Relaxed structures from a DFT study of interstitial H near the interface of SiO2 on Si(111)

They can include metastable forms and reference structures, such as a clean host or a free molecule. Learned potentials proposed many of the starting structures, and made any amorphous part.

A periodic cell (H7O85Si182, charge -1), relaxed in r2SCAN:
274
Lattice="11.5491 0 0 0 13.3358 0 -0.2515 0.7446 30.4363" pbc="T T T"
Si 7.358 6.984 0.522
Si 9.534 3.696 0.58
Si 7.579 0.194 0.659
Si 11.414 0.297 0.706
Si 1.931 3.455 0.73
Si 11.443 6.837 0.719
Si 3.701 6.932 0.711
Si 9.57 10.248 0.678
Si 1.84 10.261 0.722
Si 5.618 10.33 0.713
Si 3.755 0.385 0.792
Si 5.652 3.596 0.801
Si 7.642 2.471 1.361
Si 11.43 2.526 1.438
Si 1.827 5.735 1.433
Si 7.586 9.169 1.387
Si 1.822 12.511 1.43
Si 5.618 5.822 1.525
Si 9.417 5.887 1.477
Si 3.75 9.147 1.516
Si 11.474 9.1 1.455
Si 5.642 12.52 1.518
Si 9.522 12.466 1.466
Si 3.796 2.503 1.738
Si 7.639 2.477 3.76
Si 11.466 2.5 3.814
Si 1.857 5.772 3.81
Si 9.575 5.803 3.811
Si 11.468 9.128 3.814
Si 7.63 9.163 3.767
Si 1.838 12.495 3.806
Si 9.537 12.477 3.823
Si 5.688 5.812 3.863
Si 3.772 9.145 3.859
Si 5.683 12.496 3.867
Si 3.784 2.491 4.03
Si 1.817 1.364 4.65
Si 9.546 1.37 4.595
Si 7.639 4.7 4.585
Si 11.475 4.704 4.637
Si 1.842 8.008 4.594
Si 5.716 8.048 4.611
Si 9.534 8.029 4.598
Si 3.751 11.376 4.629
Si 7.614 11.361 4.612
Si 11.467 11.361 4.592
Si 5.738 1.371 4.662
Si 3.773 4.731 4.696
Si 7.634 4.701 6.946
Si 1.831 1.358 7.008
Si 5.725 1.365 7.008
Si 9.549 1.369 6.961
Si 3.775 4.714 7.029
Si 11.488 4.7 6.985
Si 1.852 8.021 6.952
Si 5.712 8.045 6.97
Si 9.549 8.037 6.966
Si 3.766 11.374 6.989
Si 7.628 11.367 6.971
Si 11.469 11.366 6.955
Si 9.551 3.594 7.744
Si 1.834 10.243 7.744
Si 7.64 0.245 7.774
Si 11.452 0.242 7.777
Si 3.777 0.262 7.781
Si 1.848 3.587 7.786
Si 5.719 3.597 7.759
Si 3.781 6.94 7.769
Si 7.625 6.922 7.763
Si 11.478 6.927 7.759
Si 5.7 10.265 7.765
Si 9.551 10.257 7.766
Si 3.782 0.262 10.15
Si 1.858 3.589 10.133
Si 5.732 3.594 10.105
Si 9.557 3.597 10.095
Si -0.054 6.93 10.118
Si 3.786 6.929 10.117
Si 7.629 6.928 10.131
Si 1.834 10.239 10.101
Si 5.708 10.265 10.124
Si 9.56 10.263 10.133
Si 7.636 13.579 10.124
Si 11.454 13.578 10.139
Si -0.085 2.479 10.888
Si 3.804 2.51 10.895
Si 7.65 2.465 10.889
Si 1.869 5.812 10.917
Si 5.697 5.805 10.913
Si 9.569 5.823 10.884
Si -0.083 9.137 10.948
Si 3.77 9.153 10.88
Si 7.636 9.159 10.918
Si 1.841 12.455 10.884
Si 5.712 12.479 10.934
Si 9.531 12.474 10.966
Si -0.075 2.481 13.233
Si 3.824 2.536 13.242
Si 7.67 2.46 13.237
Si 9.591 5.828 13.232
Si 3.77 9.151 13.222
Si 1.837 12.439 13.232
Si 1.887 5.811 13.279
Si 5.696 5.793 13.275
Si -0.09 9.129 13.327
Si 7.646 9.163 13.283
Si 5.715 12.481 13.302
Si 9.511 12.482 13.342
Si 1.892 1.365 13.853
Si 7.673 4.693 13.94
Si 5.724 1.398 14.026
Si -0.046 4.698 14.03
Si 5.701 8.041 13.958
Si 3.774 11.355 14.031
Si 9.578 1.384 14.124
Si 1.875 8.03 14.061
Si 9.519 8.008 14.134
Si -0.113 11.367 14.079
Si 3.778 4.723 14.193
Si 7.597 11.35 14.199
Si 1.935 1.343 16.137
Si 7.707 4.658 16.253
Si 5.701 8.042 16.276
Si 5.723 1.409 16.369
Si -0.009 4.712 16.379
Si 1.895 8.035 16.417
Si 3.75 11.343 16.379
Si 11.382 11.359 16.439
Si 9.612 1.407 16.52
Si 9.488 7.944 16.53
Si 3.785 4.731 16.645
Si 7.559 11.328 16.627
Si 3.806 13.583 17.044
Si 1.778 10.274 17.106
Si 0.073 13.619 17.079
Si 1.824 3.45 17.163
Si 5.817 3.637 17.163
Si 7.461 6.79 17.162
Si -0.029 6.928 17.18
Si 7.614 13.643 17.183
Si 9.628 3.679 17.251
Si 3.864 7.049 17.327
Si 5.564 10.154 17.292
Si 9.5 10.156 17.326
H 3.759 13.618 18.524
O 1.531 2.997 18.742
O 6.93 6.469 18.718
O 1.673 10.315 18.74
O 0.541 13.79 18.664
O 7.422 0.536 18.809
O 6.176 3.864 18.77
O 9.748 3.914 18.892
O 4.146 7.442 18.933
O 5.25 9.852 18.908
O 9.564 9.924 18.976
Si 0.175 6.836 19.51
Si 1.193 1.638 19.562
Si 6.584 5.169 19.653
H 1.215 5.853 19.895
Si 4.547 8.728 19.877
O 10.259 6.292 20.048
O 0.606 8.3 20.124
O 7.987 11.664 20.068
Si 9.54 4.835 20.224
Si 1.625 9.573 20.165
Si 8.028 13.272 20.165
O 2.528 1.091 20.287
Si 8.913 10.379 20.386
O 9.535 13.797 20.364
O 7.946 4.91 20.481
O 3.149 9.193 20.548
O 0.117 1.933 20.725
O 5.326 5.372 20.661
O 8.003 9.245 21.084
O 5.545 8.497 21.154
O 1.125 10.667 21.232
Si 10.636 0.916 21.449
O 10.06 10.755 21.439
O 7.186 13.758 21.418
O 10.166 4.184 21.542
O 4.761 1.385 21.553
Si 3.163 1.466 21.717
O -0.135 12.931 21.948
Si -0.107 11.319 22.029
O 2.71 2.966 22.145
Si 6.72 9.168 22.075
Si 5.194 5.51 22.269
Si 6.026 0.871 22.404
O 1.373 6.818 22.589
O 6.323 10.643 22.617
O 10.009 1.801 22.659
O 6.632 6.1 22.688
O 3.936 6.444 22.708
Si 10.433 3.364 22.895
O 2.645 13.781 22.869
H 0.619 7.268 22.975
O 5.106 4.102 23.06
O 0.424 3.435 23.284
O 5.573 12.99 23.334
O 6.615 2.019 23.355
Si 1.993 3.401 23.542
O 7.088 8.408 23.477
Si 2.567 6.357 23.589
O 0.018 10.871 23.56
Si 6.055 11.575 23.912
Si 6.996 6.891 24.038
Si 5.979 3.269 24.133
O 9.676 4.038 24.134
O 2.459 4.828 24.073
Si 2.274 0.717 24.435
O 2.357 2.309 24.675
O 8.389 6.33 24.67
O 0.753 13.617 24.701
O 7.197 4.064 24.794
O 4.837 11.051 24.824
O 7.356 11.759 24.869
H 9.87 13.061 24.867
O 2.452 7.202 24.968
Si 0.737 10.593 24.969
O 2.316 10.898 24.954
Si 8.615 4.76 25.087
O 5.754 6.619 25.064
O 5.01 2.821 25.341
O 0.602 9.021 25.26
O 3.321 13.261 25.372
Si 3.564 11.674 25.608
Si 11.107 13.054 25.645
Si 1.549 7.981 26.061
O 0.03 11.548 26.061
Si 7.584 11.979 26.468
O 9.035 4.594 26.631
Si 5.677 6.259 26.655
O 7.592 13.552 26.844
Si 5.07 3.219 26.912
O 8.973 11.266 26.895
O 5.746 4.689 27.012
O 0.497 7.137 26.962
O 10.916 13.955 26.957
O 2.536 8.699 27.117
O 6.963 7.018 27.209
O 3.791 11.479 27.196
O 4.309 6.793 27.296
O 6.4 11.289 27.288
O 3.612 3.263 27.575
O 9.541 7.055 27.637
O 5.928 2.103 27.687
O 10.933 3.143 27.772
O 10.707 9.381 27.803
O 1.549 1.73 27.919
O 8.485 2.408 27.942
Si 9.425 3.707 27.932
Si 7.308 1.332 27.986
Si -0.052 1.648 28.047
Si 10.945 7.765 27.983
Si 3.767 8.132 28.009
O 4.928 9.24 27.953
Si 5.049 10.843 28.013
Si 9.348 10.235 28.092
Si 8.1 7.54 28.189
O 8.134 9.163 28.225
Si 2.671 2.597 28.697
O 9.298 4.481 29.344
O 11.059 1.089 29.494
O -0.184 7.488 29.507
O 3.299 7.779 29.499
O 9.456 11.079 29.461
O 5.082 11.334 29.535
O 7.25 14.012 29.456
O 3.505 1.547 29.617
O 1.966 3.78 29.572
O 7.866 6.957 29.657
H 1.621 10.974 29.664
H 5.23 4.327 29.755
H 6.055 8.347 30.01

A periodic cell (H7O85Si182, net moment 1 μB), relaxed in r2SCAN:
274
Lattice="11.5491 0 0 0 13.3358 0 -0.2515 0.7446 30.4363" pbc="T T T"
Si 9.543 3.626 0.545
Si 7.608 0.206 0.628
Si 9.586 10.259 0.634
Si 11.429 0.284 0.674
Si 1.947 3.459 0.714
Si 0.034 6.908 0.719
Si 3.752 6.936 0.718
Si 1.833 10.275 0.703
Si 5.526 10.4 0.689
Si 3.763 0.405 0.763
Si 5.664 3.594 0.789
Si 7.633 6.825 0.821
Si 7.551 9.172 1.173
Si 7.642 2.467 1.37
Si 11.455 2.508 1.421
Si 1.84 12.521 1.414
Si 1.896 5.722 1.472
Si 5.659 5.813 1.545
Si 9.623 5.801 1.477
Si 11.477 9.139 1.48
Si 3.726 9.152 1.514
Si 9.536 12.469 1.451
Si 5.66 12.568 1.508
Si 3.806 2.512 1.733
Si 7.643 2.473 3.765
Si 11.469 2.495 3.801
Si 1.872 5.774 3.836
Si 9.588 5.803 3.829
Si 11.472 9.143 3.829
Si 7.607 9.158 3.752
Si 1.842 12.5 3.792
Si 9.543 12.477 3.808
Si 5.686 5.821 3.882
Si 3.766 9.155 3.856
Si 5.685 12.506 3.856
Si 3.788 2.491 4.024
Si 1.821 1.364 4.644
Si 9.551 1.367 4.591
Si 7.639 4.698 4.581
Si 11.489 4.694 4.638
Si 1.843 8.015 4.602
Si 9.528 8.043 4.581
Si 5.705 8.056 4.614
Si 3.754 11.386 4.621
Si 7.615 11.363 4.587
Si 11.472 11.374 4.594
Si 5.74 1.374 4.664
Si 3.78 4.723 4.71
Si 7.64 4.706 6.945
Si 1.833 1.36 7.003
Si 5.728 1.366 7.008
Si 9.552 1.368 6.956
Si 3.783 4.714 7.039
Si 11.488 4.701 6.986
Si 1.853 8.026 6.957
Si 9.545 8.039 6.957
Si 5.71 8.05 6.974
Si 3.768 11.379 6.982
Si 7.629 11.363 6.953
Si 11.472 11.373 6.954
Si 9.552 3.592 7.742
Si 1.836 10.249 7.742
Si 7.642 0.241 7.764
Si 11.455 0.246 7.777
Si 3.779 0.265 7.777
Si 1.85 3.588 7.781
Si 5.727 3.598 7.759
Si 3.781 6.942 7.771
Si 7.625 6.926 7.759
Si 11.476 6.931 7.752
Si 5.701 10.271 7.759
Si 9.552 10.26 7.754
Si 3.783 0.263 10.145
Si 1.857 3.591 10.128
Si 5.737 3.596 10.104
Si 9.557 3.598 10.093
Si -0.056 6.932 10.113
Si 3.786 6.931 10.118
Si 7.629 6.931 10.128
Si 1.835 10.242 10.098
Si 5.709 10.268 10.119
Si 9.559 10.264 10.124
Si 7.637 13.576 10.116
Si 11.455 13.58 10.137
Si -0.085 2.48 10.884
Si 3.805 2.512 10.887
Si 7.652 2.463 10.884
Si 1.867 5.814 10.911
Si 5.697 5.806 10.91
Si 9.568 5.824 10.878
Si -0.084 9.139 10.94
Si 3.77 9.155 10.876
Si 7.636 9.161 10.912
Si 1.842 12.458 10.88
Si 5.712 12.481 10.929
Si 9.531 12.474 10.959
Si -0.075 2.482 13.228
Si 3.823 2.538 13.235
Si 7.67 2.459 13.232
Si 9.589 5.828 13.226
Si 3.769 9.152 13.217
Si 1.837 12.441 13.227
Si 1.884 5.813 13.273
Si 5.695 5.794 13.27
Si -0.092 9.13 13.319
Si 7.645 9.166 13.277
Si 5.713 12.482 13.297
Si 9.51 12.482 13.335
Si 1.892 1.367 13.844
Si 7.671 4.693 13.933
Si 5.723 1.399 14.019
Si -0.049 4.7 14.023
Si 5.701 8.043 13.951
Si 3.772 11.356 14.026
Si 9.579 1.383 14.117
Si 1.873 8.032 14.054
Si 9.517 8.008 14.126
Si -0.113 11.368 14.069
Si 3.775 4.724 14.185
Si 7.595 11.351 14.193
Si 1.935 1.344 16.129
Si 7.702 4.657 16.247
Si 5.698 8.042 16.268
Si 5.721 1.41 16.362
Si -0.013 4.712 16.371
Si 1.889 8.036 16.41
Si 3.746 11.342 16.375
Si 11.382 11.361 16.428
Si 9.612 1.406 16.512
Si 9.483 7.942 16.521
Si 3.78 4.731 16.634
Si 7.556 11.331 16.621
Si 3.805 13.582 17.034
Si 1.773 10.274 17.101
Si 0.074 13.619 17.071
Si 1.819 3.451 17.154
Si 5.809 3.638 17.155
Si 9.624 3.677 17.24
Si 7.456 6.789 17.156
Si -0.033 6.927 17.172
Si 7.613 13.646 17.177
Si 3.859 7.049 17.314
Si 5.562 10.154 17.283
Si 9.5 10.156 17.308
H 3.761 13.618 18.514
O 1.523 2.999 18.732
O 6.924 6.468 18.711
O 1.656 10.313 18.735
O 0.548 13.788 18.654
O 7.425 0.548 18.802
O 6.16 3.867 18.762
O 9.741 3.908 18.881
O 4.141 7.439 18.919
O 5.244 9.85 18.897
O 9.572 9.924 18.956
Si 0.167 6.829 19.503
Si 1.2 1.636 19.552
Si 6.573 5.169 19.647
H 1.205 5.844 19.887
Si 4.54 8.725 19.863
O 10.248 6.287 20.038
O 7.989 11.667 20.038
O 0.599 8.291 20.117
Si 9.53 4.828 20.212
Si 1.616 9.565 20.159
Si 8.035 13.274 20.152
O 2.546 1.101 20.266
Si 8.911 10.38 20.36
O 9.544 13.792 20.351
O 7.936 4.901 20.471
O 3.142 9.188 20.534
O 0.131 1.918 20.724
O 5.314 5.374 20.657
O 7.991 9.247 21.046
O 5.536 8.493 21.142
O 1.119 10.652 21.235
Si 10.644 0.903 21.441
O 10.049 10.748 21.424
O 7.2 13.748 21.416
O 4.778 1.392 21.541
O 10.16 4.174 21.527
Si 3.18 1.472 21.697
O -0.137 12.915 21.948
Si 6.716 9.175 22.045
Si -0.119 11.302 22.023
O 2.731 2.97 22.134
Si 5.195 5.519 22.265
Si 6.041 0.877 22.395
O 1.385 6.826 22.595
O 6.316 10.651 22.587
O 10.019 1.79 22.652
O 6.641 6.111 22.66
O 3.942 6.451 22.73
O 2.655 13.782 22.845
Si 10.444 3.353 22.875
H 0.604 7.233 22.977
O 5.122 4.115 23.064
O 6.636 2.028 23.344
O 0.436 3.432 23.258
O 5.578 13.002 23.332
O 7.103 8.424 23.449
Si 2.003 3.397 23.526
Si 2.567 6.352 23.601
O -0.014 10.843 23.555
Si 6.042 11.572 23.884
Si 7.024 6.905 23.999
Si 6.004 3.277 24.125
O 9.696 4.024 24.123
O 2.465 4.819 24.073
Si 2.277 0.713 24.407
O 8.425 6.342 24.614
O 2.362 2.303 24.661
O 0.755 13.61 24.674
O 7.219 4.076 24.797
O 4.823 11.038 24.792
H 9.867 13.067 24.844
O 2.299 10.888 24.916
O 7.33 11.738 24.865
O 5.794 6.63 25.041
O 2.425 7.171 25
Si 0.72 10.584 24.958
Si 8.642 4.777 25.055
O 5.037 2.817 25.334
O 0.599 9.019 25.287
O 3.316 13.249 25.351
Si 3.547 11.66 25.566
Si 11.106 13.06 25.616
O 0.023 11.554 26.049
Si 1.516 7.954 26.082
Si 7.545 11.99 26.454
O 9.086 4.667 26.605
Si 5.74 6.258 26.624
O 7.539 13.566 26.81
Si 5.07 3.23 26.898
O 8.956 11.315 26.879
O 10.919 13.976 26.924
O 5.76 4.692 27.002
O 0.414 7.127 26.959
O 7.084 6.955 27.141
O 2.517 8.635 27.162
O 3.754 11.439 27.156
O 4.4 6.833 27.284
O 6.372 11.306 27.31
O 3.604 3.293 27.549
O 5.896 2.115 27.713
O 8.46 2.441 27.816
O 10.922 3.157 27.788
O 10.675 9.368 27.752
Si 7.295 1.357 27.943
O 1.543 1.753 27.91
Si 9.413 3.728 27.883
Si -0.058 1.657 28.024
Si 3.787 8.117 28.024
Si 9.343 10.257 28.039
Si 5.006 10.875 28.018
O 9.528 7.027 28.057
Si 10.956 7.784 28.053
O 8.114 9.198 28.124
O 4.918 9.263 28.075
Si 8.024 7.591 28.25
Si 2.671 2.623 28.671
O 9.227 4.459 29.322
O 9.5 11.07 29.424
O 7.308 14.052 29.427
O 11.055 1.078 29.468
O 0.039 7.63 29.525
O 3.36 7.702 29.514
O 4.968 11.44 29.525
O 3.506 1.576 29.597
O 1.977 3.81 29.555
O 7.346 7.205 29.649
H 1.603 10.966 29.647
H 5.247 4.352 29.744
H 6.957 9.895 30.076

A periodic cell (H7O85Si182, net moment 1 μB), relaxed in r2SCAN:
274
Lattice="11.5491 0 0 0 13.3358 0 -0.2515 0.7446 30.4363" pbc="T T T"
Si 7.107 7.184 0.427
Si 7.571 0.173 0.636
Si 9.515 3.624 0.552
Si 9.565 10.232 0.65
Si 11.397 0.262 0.688
Si 1.925 3.436 0.692
Si 3.695 6.94 0.714
Si 11.523 6.866 0.694
Si 1.84 10.262 0.709
Si 5.585 10.346 0.715
Si 3.741 0.382 0.769
Si 5.647 3.571 0.762
Si 7.623 2.444 1.36
Si 11.434 2.496 1.418
Si 1.852 5.705 1.441
Si 7.573 9.23 1.43
Si 1.817 12.508 1.425
Si 5.612 5.79 1.51
Si 9.634 5.756 1.51
Si 3.738 9.147 1.534
Si 11.474 9.11 1.452
Si 9.508 12.446 1.461
Si 5.627 12.531 1.51
Si 3.787 2.498 1.721
Si 7.633 2.461 3.759
Si 11.459 2.489 3.799
Si 1.86 5.765 3.814
Si 9.572 5.795 3.838
Si 11.467 9.126 3.812
Si 7.614 9.155 3.797
Si 1.832 12.491 3.801
Si 9.531 12.464 3.818
Si 5.695 5.817 3.852
Si 3.761 9.146 3.871
Si 5.674 12.49 3.861
Si 3.78 2.484 4.014
Si 1.813 1.36 4.644
Si 9.543 1.358 4.589
Si 7.632 4.684 4.582
Si 11.484 4.687 4.641
Si 1.836 8.002 4.598
Si 5.7 8.043 4.623
Si 9.535 8.03 4.601
Si 3.744 11.377 4.634
Si 7.606 11.363 4.616
Si 11.464 11.358 4.593
Si 5.73 1.363 4.66
Si 3.78 4.722 4.687
Si 7.636 4.697 6.946
Si 1.831 1.354 7.004
Si 5.723 1.36 7.007
Si 9.549 1.362 6.957
Si -0.058 4.692 6.991
Si 3.782 4.71 7.023
Si 1.849 8.017 6.956
Si 5.709 8.038 6.98
Si 9.549 8.031 6.97
Si 3.763 11.372 6.993
Si 7.625 11.361 6.974
Si 11.468 11.362 6.956
Si 9.552 3.586 7.742
Si 1.832 10.239 7.746
Si 7.638 0.241 7.772
Si 11.453 0.238 7.775
Si 3.776 0.259 7.783
Si 1.855 3.582 7.782
Si 5.722 3.592 7.759
Si 3.778 6.934 7.771
Si 7.625 6.917 7.765
Si 11.477 6.921 7.762
Si 5.697 10.261 7.767
Si 9.551 10.253 7.766
Si 1.862 3.587 10.131
Si 5.735 3.592 10.106
Si 9.558 3.594 10.095
Si -0.054 6.927 10.122
Si 3.786 6.926 10.12
Si 7.63 6.925 10.134
Si 1.835 10.236 10.103
Si 5.708 10.263 10.127
Si 9.561 10.261 10.134
Si 7.637 13.576 10.124
Si 11.456 13.575 10.138
Si 3.783 0.26 10.151
Si -0.082 2.477 10.884
Si 3.807 2.509 10.895
Si 7.652 2.463 10.889
Si 1.87 5.809 10.918
Si 5.698 5.802 10.914
Si 9.569 5.819 10.885
Si -0.082 9.135 10.948
Si 3.771 9.15 10.881
Si 7.637 9.156 10.918
Si 1.842 12.453 10.884
Si 5.713 12.478 10.936
Si 9.533 12.472 10.965
Si -0.071 2.481 13.23
Si 3.826 2.538 13.242
Si 7.672 2.46 13.239
Si 9.592 5.825 13.233
Si 3.773 9.151 13.223
Si 1.84 12.439 13.232
Si 1.889 5.811 13.281
Si 5.698 5.793 13.276
Si -0.087 9.129 13.327
Si 7.649 9.164 13.282
Si 5.718 12.483 13.305
Si 9.514 12.482 13.342
Si 1.895 1.366 13.849
Si 7.673 4.693 13.943
Si 5.726 1.401 14.029
Si -0.045 4.698 14.029
Si 5.704 8.041 13.957
Si 3.778 11.356 14.032
Si 9.583 1.385 14.122
Si 1.879 8.031 14.061
Si 9.522 8.008 14.13
Si -0.109 11.367 14.078
Si 3.78 4.724 14.193
Si 7.6 11.35 14.198
Si 1.94 1.346 16.134
Si 7.707 4.662 16.258
Si 5.706 8.044 16.276
Si 5.726 1.419 16.374
Si -0.005 4.715 16.378
Si 1.9 8.039 16.417
Si 3.757 11.346 16.381
Si 11.389 11.362 16.439
Si 9.618 1.411 16.517
Si 9.493 7.946 16.524
Si 3.788 4.735 16.644
Si 7.564 11.331 16.626
Si 3.81 13.587 17.042
Si 1.785 10.278 17.106
Si 0.079 13.623 17.078
Si 1.828 3.454 17.158
Si 5.818 3.648 17.177
Si 9.629 3.684 17.248
Si 7.467 6.797 17.163
Si -0.024 6.932 17.175
Si 7.619 13.648 17.175
Si 3.869 7.052 17.326
Si 5.572 10.156 17.293
Si 9.507 10.156 17.319
H 3.758 13.623 18.522
O 0.551 0.459 18.661
O 1.538 3.001 18.737
O 6.944 6.486 18.723
O 1.684 10.319 18.74
O 7.429 0.547 18.8
O 6.163 3.893 18.786
O 9.74 3.923 18.888
O 4.157 7.44 18.933
O 5.263 9.849 18.909
O 9.573 9.91 18.966
Si 0.185 6.839 19.505
Si 1.201 1.643 19.559
Si 6.591 5.194 19.667
H 1.225 5.854 19.882
Si 4.56 8.725 19.878
O 10.269 6.298 20.047
O 8.004 11.666 20.037
O 0.619 8.301 20.119
Si 9.545 4.844 20.22
Si 1.639 9.573 20.164
Si 8.035 13.272 20.15
O 2.537 1.101 20.288
Si 8.924 10.381 20.372
O 9.537 13.804 20.36
O 7.954 4.93 20.494
O 3.162 9.191 20.547
O 0.123 1.94 20.719
O 5.354 5.414 20.696
O 8.007 9.262 21.084
O 5.557 8.493 21.159
O 1.14 10.665 21.236
Si 10.644 0.919 21.439
O 10.072 10.761 21.421
O 7.178 13.732 21.403
O 10.175 4.183 21.532
O 4.765 1.405 21.56
Si 3.166 1.479 21.719
O -0.121 12.935 21.933
Si -0.097 11.323 22.016
O 2.707 2.977 22.149
Si 6.726 9.184 22.073
Si 5.207 5.533 22.302
Si 6.04 0.887 22.391
O 1.388 6.819 22.572
O 6.298 10.655 22.606
O 10.021 1.799 22.656
O 6.63 6.113 22.777
O 3.956 6.47 22.751
Si 10.434 3.363 22.883
H 0.608 7.24 22.94
O 2.647 13.793 22.872
O 5.101 4.115 23.074
O 6.664 2.052 23.306
O 0.419 3.455 23.292
O 5.584 13.026 23.349
Si 1.989 3.413 23.543
O 7.12 8.44 23.482
Si 2.566 6.365 23.591
O 0.015 10.883 23.552
Si 6.04 11.591 23.898
Si 5.998 3.267 24.114
O 9.656 4.03 24.115
O 2.461 4.837 24.079
Si 7.036 6.942 24.088
Si 2.261 0.731 24.432
O 2.345 2.322 24.681
O 8.43 6.352 24.699
O 0.738 13.632 24.694
O 7.182 4.094 24.805
O 4.824 11.075 24.82
H 9.854 13.052 24.83
O 7.347 11.748 24.855
O 2.439 7.214 24.967
Si 0.724 10.602 24.963
O 2.306 10.895 24.965
Si 8.618 4.766 25.075
O 5.871 6.749 25.213
O 5.036 2.74 25.3
O 0.577 9.031 25.261
O 3.296 13.272 25.382
Si 3.548 11.688 25.604
Si 11.084 13.059 25.618
Si 1.519 7.979 26.046
O 0.014 11.559 26.054
Si 7.57 11.981 26.445
O 9.048 4.591 26.618
Si 5.676 6.225 26.741
O 7.582 13.553 26.821
Si 5.028 3.155 26.864
O 0.456 7.116 26.924
O 8.962 11.27 26.873
O 10.86 13.964 26.927
O 5.663 4.636 26.965
O 2.487 8.679 27.135
O 3.78 11.489 27.196
O 4.283 6.771 27.321
O 6.395 11.299 27.29
O 3.561 3.19 27.508
O 6.926 6.788 27.565
O 5.883 2.067 27.687
O 10.901 3.128 27.825
O 9.544 6.987 27.771
O 10.667 9.348 27.777
O 1.501 1.685 27.933
O 8.437 2.418 27.929
Si 9.393 3.702 27.921
O 4.909 9.232 27.893
Si 7.279 1.32 27.966
Si -0.1 1.618 28.044
Si 10.952 7.747 27.984
Si 3.743 8.128 27.994
Si 9.306 10.204 28.038
Si 5.038 10.836 27.989
O 8.085 9.127 28.089
Si 8.121 7.52 28.299
Si 2.643 2.561 28.665
O 9.226 4.493 29.329
O 9.39 11.006 29.437
O 7.244 13.994 29.438
O 11.008 1.028 29.481
O 1.969 3.768 29.539
O -0.089 7.52 29.493
O 3.314 7.811 29.509
O 5.078 11.279 29.531
O 3.49 1.53 29.596
H 5.234 4.316 29.715
H 1.628 10.964 29.652
H 5.919 8.441 29.825
O 8.019 7.229 29.894
